Relaxed point defects in Ca5Pd2 (C2/c)

Each is one defect in a periodic cell, named by the atoms that it adds and removes. Nearby atoms may have rearranged, and its site needn't be the most stable one. Unless it was free, the lattice is the bulk crystal's, which may come from another functional.

One interstitial H atom (Ca10HPd4), relaxed in r2SCAN with the lattice free:
15
Lattice="-0.0812 6.652 -0.0103 8.0986 9.8779 -0.0233 17.1682 19.7558 -7.6025" pbc="T T T"
Pd 18.826 28.363 -7.019
Ca 15.674 20.545 -6.937
Ca 21.613 26.93 -6.145
Ca 16.977 23.63 -5.643
Ca 12.295 20.268 -5.085
Ca 10.215 17.305 -4.375
Pd 14.964 21.725 -4.389
H 12.667 18.175 -3.774
Pd 10.369 14.625 -3.159
Ca 15.118 19.045 -3.173
Ca 13.039 16.082 -2.463
Ca 8.356 12.72 -1.906
Ca 3.72 9.419 -1.404
Ca 1.561 5.927 -0.588
Pd 6.507 7.987 -0.529
